Relaxed surfaces of Hg4Se3S (Pmn21)

Miller indices refer to the conventional cell with roughly a = 8.8 Å, b = 7.6 Å, c = 7.2 Å. A slab's termination, or an adsorbate's site, needn't be the most stable one. Unless it was free, the lattice is the bulk crystal's, which may come from another functional.

A (010) slab (16 Hg, 4 S and 12 Se atoms), relaxed in r2SCAN+rVV10:
32
Lattice="7.0347 0 0 0 8.591 0 0 0 26.5468" pbc="T T F"
Se 6.22 1.983 6.877
Se 6.22 6.608 6.877
Hg 0 4.296 7.68
Hg 3.914 2.406 7.829
Hg 3.914 6.185 7.829
Se 2.64 0 8.213
Hg 6.996 0 8.546
S 2.511 4.296 8.559
Se 6.075 4.296 10.487
Hg 3.564 0 10.666
S 6.118 0 10.898
Hg 3.524 4.296 11.209
Hg 6.931 2.263 11.892
Hg 6.931 6.328 11.892
Se 2.56 2.048 12.106
Se 2.56 6.543 12.106
Se 6.077 2.248 14.441
Se 6.077 6.343 14.441
Hg 3.414 2.032 14.655
Hg 3.414 6.559 14.655
Hg 0.007 0 15.338
S 2.601 4.296 15.649
Hg 0.047 4.296 15.881
Se 2.558 0 16.059
S 6.028 0 17.988
Hg 3.478 4.296 18
Se 6.157 4.296 18.334
Hg 0.396 1.889 18.718
Hg 0.396 6.702 18.718
Hg 3.517 0 18.867
Se 2.702 2.313 19.669
Se 2.702 6.278 19.669

A (100) slab (32 Hg, 8 S and 24 Se atoms), relaxed in r2SCAN+rVV10:
64
Lattice="7.0347 0 0 0 14.8949 0 0 0 31.4252" pbc="T T F"
Se 2.617 9.941 7.011
Se 6.109 12.357 6.965
Hg 3.718 12.124 7.95
Hg 0.256 10.237 7.989
Hg 6.863 14.083 8.685
Se 2.685 5.988 9.038
Hg 3.522 8.456 8.954
S 6.159 1.502 9.101
S 6.047 8.755 9.544
Se 2.433 13.668 9.562
Hg 3.91 0.859 9.803
Hg 0.355 6.697 9.78
Se 6.137 12.532 11.216
Hg 0.075 2.225 11.335
Se 6.178 4.887 11.321
Se 2.59 9.83 11.309
Se 2.682 2.585 11.42
Hg 3.548 5.279 11.407
Hg 6.997 10.123 11.772
Hg 3.587 12.218 11.784
Hg 0.076 13.597 13.414
Hg 3.405 1.177 13.525
Se 6.113 1.189 13.54
Hg 0.038 6.075 13.473
S 2.616 6.223 13.543
Hg 3.496 8.66 13.482
S 2.623 13.626 13.649
Se 6.149 8.618 13.714
Hg 3.481 4.895 15.537
Hg 6.999 2.506 15.657
Se 6.142 5.003 15.722
Se 2.625 9.892 15.703
Se 6.147 12.478 15.669
Se 2.629 2.417 15.756
Hg 3.481 12.389 15.768
Hg 6.998 10 15.888
Se 2.631 6.277 17.711
S 6.141 1.269 17.776
Hg 7.013 6.235 17.944
S 6.134 8.672 17.882
Se 2.596 13.706 17.885
Hg 6.922 13.718 17.9
Hg 3.593 1.298 18.011
Hg 3.556 8.82 17.952
Hg 0.07 2.677 19.641
Hg 3.479 4.771 19.654
Hg 0.031 9.616 20.018
Se 6.2 12.31 20.006
Se 6.108 5.065 20.117
Se 2.66 10.008 20.104
Hg 3.593 12.67 20.09
Se 2.62 2.363 20.209
Hg 3.872 8.198 21.645
Hg 0.393 14.036 21.623
Se 5.95 1.227 21.863
S 2.529 6.14 21.881
S 2.641 13.393 22.324
Se 6.202 8.907 22.387
Hg 0.004 6.439 22.471
Hg 3.346 0.812 22.74
Hg 3.773 4.658 23.436
Hg 0.201 2.771 23.476
Se 6.135 4.954 24.414
Se 2.591 2.538 24.46
